Relaxed point defects in GaS (P63/mmc)

Each is one defect in a periodic cell, named by the atoms that it adds and removes. Nearby atoms may have rearranged, and its site needn't be the most stable one. Unless it was free, the lattice is the bulk crystal's, which may come from another functional.

One interstitial Ni atom (Ga64NiS64), relaxed in r2SCAN+rVV10:
129
Lattice="14.3239 0 0 7.162 12.4049 0 0 0 15.5072" pbc="T T T"
S 3.564 2.068 1.592
S 7.155 2.064 1.563
S 10.729 2.074 1.584
S 14.301 2.063 1.565
S 5.352 5.186 1.561
S 8.933 5.172 1.595
S 12.521 5.173 1.594
S 16.104 5.188 1.561
S 7.147 8.274 1.583
S 10.727 8.279 1.594
S 14.311 8.274 1.584
S 17.891 8.274 1.594
S 8.923 11.371 1.562
S 12.531 11.37 1.562
S 16.097 11.38 1.594
S 19.681 11.377 1.593
Ga 5.427 3.149 2.649
Ga 7.137 0.012 2.659
Ga 10.728 0.01 2.66
Ga 14.316 0.01 2.659
Ga 8.936 3.099 2.658
Ga 12.523 3.101 2.658
Ga 16.028 3.151 2.651
Ga 7.137 6.21 2.658
Ga 10.727 6.209 2.66
Ga 14.318 6.209 2.658
Ga 17.89 6.2 2.659
Ga 8.931 9.316 2.658
Ga 12.525 9.314 2.658
Ga 16.098 9.311 2.659
Ga 19.684 9.309 2.66
Ga 10.727 12.321 2.651
Ni 3.569 2.073 3.876
Ga 7.137 0.011 5.095
Ga 10.727 0.01 5.094
Ga 14.316 0.009 5.095
Ga 5.427 3.149 5.104
Ga 8.935 3.099 5.096
Ga 12.523 3.101 5.096
Ga 16.027 3.152 5.103
Ga 7.137 6.21 5.096
Ga 10.727 6.209 5.094
Ga 14.318 6.209 5.096
Ga 17.89 6.2 5.095
Ga 8.931 9.315 5.096
Ga 12.525 9.314 5.096
Ga 16.098 9.31 5.095
Ga 19.684 9.309 5.094
Ga 10.727 12.322 5.103
S 3.564 2.068 6.162
S 7.155 2.064 6.191
S 10.729 2.074 6.171
S 14.301 2.062 6.19
S 5.352 5.186 6.193
S 8.933 5.172 6.159
S 12.521 5.173 6.16
S 16.104 5.188 6.194
S 7.147 8.274 6.172
S 10.727 8.279 6.161
S 14.31 8.274 6.17
S 17.891 8.274 6.161
S 8.923 11.372 6.193
S 12.531 11.37 6.192
S 16.097 11.38 6.161
S 19.681 11.377 6.161
S 1.795 1.035 9.339
S 5.371 1.035 9.339
S 8.955 1.033 9.341
S 12.536 1.033 9.341
S 3.583 4.132 9.338
S 7.164 4.135 9.341
S 10.745 4.135 9.339
S 14.326 4.135 9.341
S 5.373 7.236 9.341
S 8.955 7.235 9.339
S 12.535 7.236 9.339
S 16.117 7.236 9.341
S 7.164 10.337 9.341
S 10.745 10.337 9.341
S 14.326 10.337 9.342
S 17.907 10.337 9.338
Ga 0.002 -0.001 10.412
Ga 7.162 0 10.412
Ga 1.792 3.1 10.413
Ga 5.373 3.1 10.413
Ga 8.955 3.1 10.412
Ga 12.534 3.1 10.412
Ga 3.583 6.2 10.411
Ga 7.164 6.202 10.412
Ga 10.745 6.201 10.412
Ga 14.325 6.202 10.412
Ga 5.372 9.303 10.412
Ga 8.954 9.302 10.412
Ga 12.535 9.302 10.412
Ga 16.117 9.303 10.413
Ga 10.744 12.403 10.413
Ga 17.906 12.403 10.412
Ga 0.003 -0.001 12.849
Ga 7.162 -0.001 12.85
Ga 1.792 3.1 12.848
Ga 5.373 3.1 12.849
Ga 8.955 3.1 12.849
Ga 12.534 3.1 12.849
Ga 3.583 6.2 12.849
Ga 7.164 6.202 12.849
Ga 10.745 6.201 12.849
Ga 14.325 6.201 12.849
Ga 5.372 9.303 12.849
Ga 8.954 9.301 12.849
Ga 12.535 9.301 12.849
Ga 16.117 9.303 12.849
Ga 10.745 12.403 12.849
Ga 17.907 12.402 12.849
S 1.795 1.034 13.922
S 5.371 1.035 13.922
S 8.955 1.033 13.92
S 12.535 1.033 13.92
S 3.583 4.132 13.923
S 7.164 4.135 13.92
S 10.745 4.135 13.922
S 14.326 4.135 13.92
S 5.373 7.236 13.92
S 8.955 7.235 13.922
S 12.535 7.235 13.922
S 16.117 7.236 13.92
S 7.164 10.337 13.92
S 10.745 10.337 13.92
S 14.326 10.337 13.92
S 17.907 10.337 13.923

One interstitial Li atom (Ga64LiS64, charge +1), relaxed in r2SCAN+rVV10:
129
Lattice="14.3239 0 0 7.162 12.4049 0 0 0 15.5072" pbc="T T T"
S 3.58 2.072 1.616
S 7.156 2.07 1.606
S 10.733 2.073 1.617
S 5.365 5.172 1.606
S 8.946 5.171 1.606
S 12.529 5.166 1.618
S 16.105 5.167 1.618
S 7.157 8.267 1.617
S 10.734 8.276 1.617
S 14.318 8.273 1.616
S 17.902 8.278 1.619
S 12.523 11.374 1.617
S 16.114 11.375 1.618
S 14.319 2.029 1.692
S 8.911 11.394 1.695
S 19.726 11.394 1.693
Ga 3.604 0.024 2.708
Ga 7.156 0.009 2.688
Ga 10.712 0.025 2.708
Ga 1.817 3.117 2.707
Ga 5.379 3.112 2.688
Ga 8.934 3.112 2.69
Ga 12.499 3.117 2.708
Ga 7.157 6.191 2.688
Ga 10.732 6.203 2.689
Ga 14.317 6.21 2.694
Ga 17.903 6.204 2.688
Ga 5.372 9.273 2.708
Ga 8.944 9.273 2.708
Ga 12.53 9.306 2.694
Ga 16.106 9.307 2.694
Ga 14.319 0.005 2.885
Ga 3.583 0.007 5.145
Ga 7.155 0.007 5.126
Ga 10.729 0.006 5.145
Ga 5.372 3.109 5.127
Ga 8.939 3.109 5.128
Ga 12.521 3.111 5.145
Ga 16.114 3.112 5.144
Ga 7.156 6.197 5.127
Ga 10.734 6.205 5.127
Ga 14.317 6.211 5.13
Ga 17.901 6.205 5.126
Ga 8.947 9.298 5.145
Ga 12.53 9.306 5.13
Ga 16.104 9.307 5.131
Ga 19.686 9.299 5.145
Ga 14.318 0.004 5.288
S 3.581 2.076 6.204
S 7.154 2.07 6.201
S 10.728 2.075 6.205
S 14.317 2.106 6.241
S 5.364 5.172 6.201
S 8.946 5.172 6.202
S 12.524 5.177 6.203
S 16.109 5.178 6.203
S 7.154 8.263 6.204
S 10.74 8.269 6.204
S 14.316 8.274 6.206
S 17.893 8.269 6.203
S 8.976 11.355 6.24
S 12.531 11.373 6.203
S 16.102 11.374 6.203
S 19.659 11.356 6.241
S 5.384 1.032 9.306
S 8.954 1.033 9.306
S 1.827 1.05 9.267
S 12.509 1.05 9.268
S 3.592 4.137 9.305
S 7.169 4.132 9.302
S 10.746 4.137 9.305
S 14.331 4.142 9.305
S 5.376 7.227 9.306
S 8.961 7.228 9.306
S 12.54 7.234 9.307
S 16.122 7.234 9.308
S 7.168 10.3 9.268
S 10.757 10.331 9.304
S 14.331 10.336 9.307
S 17.904 10.33 9.304
Ga 7.168 12.402 10.22
Ga 1.799 3.107 10.364
Ga 5.381 3.1 10.378
Ga 8.955 3.1 10.378
Ga 12.538 3.108 10.364
Ga 3.584 6.2 10.383
Ga 7.168 6.195 10.378
Ga 10.752 6.201 10.382
Ga 14.33 6.208 10.382
Ga 5.371 9.294 10.363
Ga 8.964 9.295 10.363
Ga 12.546 9.297 10.381
Ga 16.113 9.297 10.382
Ga 10.756 12.4 10.363
Ga 14.33 12.399 10.382
Ga 17.903 12.399 10.363
Ga 7.169 12.403 12.622
Ga 5.379 3.098 12.814
Ga 8.955 3.099 12.814
Ga 12.541 3.133 12.801
Ga 16.114 3.132 12.801
Ga 3.582 6.201 12.821
Ga 7.168 6.196 12.814
Ga 10.753 6.202 12.82
Ga 14.328 6.215 12.82
Ga 8.988 9.288 12.8
Ga 12.551 9.293 12.819
Ga 16.106 9.293 12.82
Ga 19.667 9.288 12.8
Ga 10.773 12.382 12.801
Ga 14.329 12.396 12.82
Ga 17.881 12.381 12.8
S 1.76 1.012 13.818
S 12.575 1.01 13.814
S 7.167 10.378 13.815
S 5.371 1.03 13.891
S 8.962 1.031 13.892
S 3.583 4.127 13.89
S 7.167 4.132 13.893
S 10.751 4.129 13.892
S 14.328 4.138 13.892
S 5.38 7.239 13.89
S 8.956 7.239 13.891
S 12.539 7.235 13.903
S 16.12 7.234 13.903
S 10.752 10.333 13.891
S 14.329 10.335 13.903
S 17.905 10.334 13.892
Li 7.152 12.389 15.504

One interstitial Li atom (Ga64LiS64, atomic moments summing to 0.4 μB), relaxed in r2SCAN+rVV10:
129
Lattice="14.3239 0 0 7.162 12.4049 0 0 0 15.5072" pbc="T T T"
Li 7.158 12.4 0
S 3.568 2.052 1.587
S 7.155 2.053 1.578
S 10.741 2.052 1.586
S 12.532 5.145 1.593
S 16.104 5.147 1.592
S 5.363 5.154 1.577
S 8.948 5.155 1.577
S 7.155 8.262 1.586
S 10.73 8.264 1.593
S 14.317 8.259 1.594
S 17.905 8.266 1.591
S 12.517 11.362 1.593
S 16.118 11.362 1.593
S 14.317 2.012 1.684
S 8.909 11.378 1.676
S 19.725 11.38 1.673
Ga 3.598 0.007 2.692
Ga 10.715 0.008 2.692
Ga 1.817 3.099 2.693
Ga 5.37 3.087 2.652
Ga 8.942 3.088 2.652
Ga 12.493 3.097 2.693
Ga 3.578 6.186 2.655
Ga 7.157 6.179 2.65
Ga 10.737 6.184 2.657
Ga 14.319 6.188 2.669
Ga 5.373 9.259 2.69
Ga 8.94 9.257 2.691
Ga 12.527 9.289 2.669
Ga 16.111 9.289 2.669
Ga 14.319 12.39 2.657
Ga 7.157 12.384 2.869
Ga 3.58 0.015 5.131
Ga 7.154 0.008 5.094
Ga 10.724 0.016 5.131
Ga 5.363 3.109 5.092
Ga 8.942 3.11 5.092
Ga 12.511 3.115 5.132
Ga 16.119 3.115 5.131
Ga 7.153 6.21 5.09
Ga 10.733 6.208 5.095
Ga 14.316 6.21 5.106
Ga 17.899 6.208 5.093
Ga 8.941 9.302 5.129
Ga 12.525 9.31 5.104
Ga 16.107 9.309 5.104
Ga 19.687 9.305 5.128
Ga 14.315 0.007 5.267
S 3.583 2.083 6.198
S 7.152 2.078 6.167
S 10.72 2.085 6.198
S 14.315 2.113 6.229
S 5.364 5.176 6.166
S 8.939 5.178 6.166
S 12.521 5.188 6.186
S 16.109 5.188 6.185
S 7.152 8.267 6.193
S 10.738 8.271 6.182
S 14.315 8.278 6.178
S 17.892 8.27 6.182
S 8.971 11.365 6.235
S 12.533 11.378 6.182
S 16.096 11.377 6.183
S 19.657 11.366 6.235
S 1.829 1.039 9.272
S 5.391 1.028 9.325
S 8.954 1.027 9.325
S 12.516 1.041 9.273
S 3.595 4.135 9.325
S 7.171 4.127 9.329
S 10.748 4.134 9.325
S 14.335 4.139 9.313
S 5.377 7.218 9.321
S 8.966 7.217 9.321
S 12.547 7.228 9.34
S 16.122 7.229 9.341
S 7.173 10.292 9.278
S 10.767 10.321 9.308
S 14.335 10.327 9.34
S 17.904 10.322 9.309
Ga 7.172 12.398 10.24
Ga 1.798 3.101 10.379
Ga 5.38 3.096 10.403
Ga 8.961 3.096 10.402
Ga 12.546 3.103 10.378
Ga 3.589 6.197 10.414
Ga 7.171 6.196 10.401
Ga 10.754 6.197 10.412
Ga 14.333 6.196 10.417
Ga 5.368 9.29 10.375
Ga 8.976 9.29 10.375
Ga 12.545 9.296 10.415
Ga 16.124 9.297 10.415
Ga 10.761 12.389 10.376
Ga 14.333 12.398 10.412
Ga 17.906 12.39 10.376
Ga 14.33 0.023 12.638
Ga 7.168 0.016 12.849
Ga 5.376 3.117 12.837
Ga 8.959 3.117 12.837
Ga 12.547 3.15 12.816
Ga 16.114 3.145 12.817
Ga 7.167 6.217 12.837
Ga 8.994 9.309 12.813
Ga 19.669 9.306 12.814
Ga 10.77 12.398 12.816
Ga 17.888 12.398 12.816
Ga 10.75 6.222 12.85
Ga 14.329 6.226 12.856
Ga 17.909 6.22 12.852
Ga 12.545 9.317 12.854
Ga 16.117 9.319 12.854
S 1.761 1.025 13.834
S 12.577 1.027 13.831
S 7.169 10.394 13.822
S 5.368 1.044 13.913
S 8.97 1.044 13.913
S 3.582 4.14 13.915
S 7.169 4.147 13.913
S 10.756 4.142 13.914
S 14.332 4.144 13.92
S 5.383 7.258 13.915
S 8.955 7.261 13.913
S 12.539 7.251 13.93
S 16.123 7.252 13.929
S 10.746 10.353 13.921
S 14.331 10.353 13.928
S 17.919 10.353 13.921
